Relaxed structures from a DFT study of one Pb atom on free-standing pristine monolayer h-BN

They can include metastable forms and reference structures, such as a clean host or a free molecule. Learned potentials proposed many of the starting structures, and made any amorphous part.

A slab (B36N36Pb), relaxed in r2SCAN+rVV10:
73
Lattice="14.9964 0 0 -7.4982 12.9873 0 0 0 14" pbc="T T F"
N 3.765 0.712 5.532
N 6.264 0.712 5.528
N 8.763 0.712 5.532
B 2.518 1.434 5.542
B 5.015 1.433 5.53
B 7.513 1.433 5.53
B 10.011 1.434 5.543
N 2.516 2.877 5.54
N 5.015 2.876 5.529
N 7.514 2.876 5.53
N 10.013 2.877 5.541
B 1.268 3.6 5.541
B 3.766 3.598 5.533
B 6.264 3.598 5.529
B 8.763 3.598 5.534
B 11.261 3.6 5.543
N -1.234 5.041 5.538
N 1.266 5.041 5.531
N 3.765 5.041 5.529
N 6.264 5.041 5.529
N 8.764 5.041 5.531
N 11.263 5.041 5.533
B -2.484 5.763 5.535
B 0.016 5.763 5.533
B 2.516 5.763 5.529
B 5.015 5.762 5.529
B 7.514 5.762 5.53
B 10.013 5.763 5.531
N -2.484 7.205 5.53
N 0.016 7.205 5.528
N 2.515 7.205 5.526
N 5.015 7.205 5.529
N 7.514 7.205 5.531
N 10.013 7.205 5.529
B -3.733 7.927 5.53
B -1.234 7.927 5.529
B 1.266 7.927 5.528
B 3.765 7.926 5.529
B 6.264 7.926 5.534
B 8.764 7.926 5.531
N -3.733 9.37 5.53
N -1.234 9.37 5.528
N 1.266 9.37 5.528
N 3.765 9.369 5.53
N 6.264 9.369 5.54
N 8.764 9.369 5.533
B -4.983 10.091 5.535
B -2.484 10.091 5.53
B 0.016 10.091 5.528
B 2.515 10.091 5.533
B 5.014 10.089 5.542
B 7.514 10.089 5.543
N -4.983 11.534 5.539
N -2.484 11.534 5.529
N 0.016 11.535 5.528
N 2.515 11.535 5.537
B -3.733 12.256 5.535
B -1.234 12.256 5.529
B 1.265 12.256 5.533
N 1.267 0.712 5.557
N 11.261 0.712 5.557
B 0.028 1.44 5.613
B 12.5 1.44 5.614
N 0.016 2.878 5.556
N 12.512 2.878 5.557
B -1.234 3.6 5.555
N 5.014 11.533 5.557
N 7.515 11.533 5.558
B 6.264 12.242 5.614
B -6.231 12.255 5.556
B 3.763 12.255 5.555
N 13.762 0.712 5.704
Pb 13.766 0.711 8.474

A slab (B36N36Pb), relaxed in r2SCAN+rVV10:
73
Lattice="14.9964 0 0 -7.4982 12.9873 0 0 0 14" pbc="T T F"
N 6.239 0.727 5.53
N 8.738 0.727 5.529
N 11.237 0.727 5.537
B 4.992 1.449 5.54
B 7.489 1.448 5.53
B 9.987 1.448 5.533
B 12.485 1.449 5.548
N 4.99 2.891 5.538
N 7.489 2.891 5.529
N 9.988 2.891 5.532
N 12.487 2.891 5.546
B -1.262 3.614 5.548
B 3.742 3.614 5.541
B 6.24 3.613 5.532
B 8.738 3.613 5.53
B 11.237 3.613 5.538
N -1.26 5.056 5.536
N 1.24 5.055 5.542
N 3.74 5.056 5.532
N 6.239 5.056 5.529
N 8.738 5.055 5.529
N 11.238 5.056 5.532
B -2.51 5.777 5.533
B -0.01 5.777 5.538
B 2.49 5.777 5.536
B 4.99 5.777 5.529
B 7.489 5.777 5.528
B 9.988 5.777 5.53
N -2.509 7.22 5.529
N -0.01 7.22 5.532
N 2.49 7.22 5.531
N 4.989 7.22 5.528
N 7.489 7.22 5.528
N 9.988 7.22 5.529
B -3.759 7.941 5.529
B -1.26 7.942 5.53
B 1.24 7.942 5.532
B 3.74 7.942 5.53
B 6.239 7.941 5.529
B 8.738 7.941 5.532
N -3.759 9.384 5.529
N -1.26 9.385 5.529
N 1.24 9.385 5.53
N 3.74 9.385 5.531
N 6.239 9.384 5.532
N 8.738 9.384 5.537
B -5.008 10.103 5.539
B -2.509 10.106 5.532
B -0.01 10.106 5.53
B 2.49 10.106 5.532
B 4.989 10.106 5.536
B 7.488 10.103 5.541
N -2.509 11.549 5.535
N -0.01 11.549 5.529
N 2.49 11.549 5.532
N 4.989 11.549 5.541
B -1.259 12.271 5.532
B 1.24 12.271 5.53
B 3.739 12.271 5.538
N 3.741 0.726 5.554
N 13.735 0.726 5.561
B -0.022 1.455 5.616
B 2.502 1.455 5.611
N -0.01 2.893 5.561
N 2.49 2.892 5.557
B 1.24 3.615 5.558
N -5.008 11.548 5.554
N 7.488 11.548 5.556
B -6.258 12.256 5.611
B -3.757 12.27 5.553
B 6.237 12.27 5.558
N 1.24 0.726 5.703
Pb 1.226 0.735 8.472
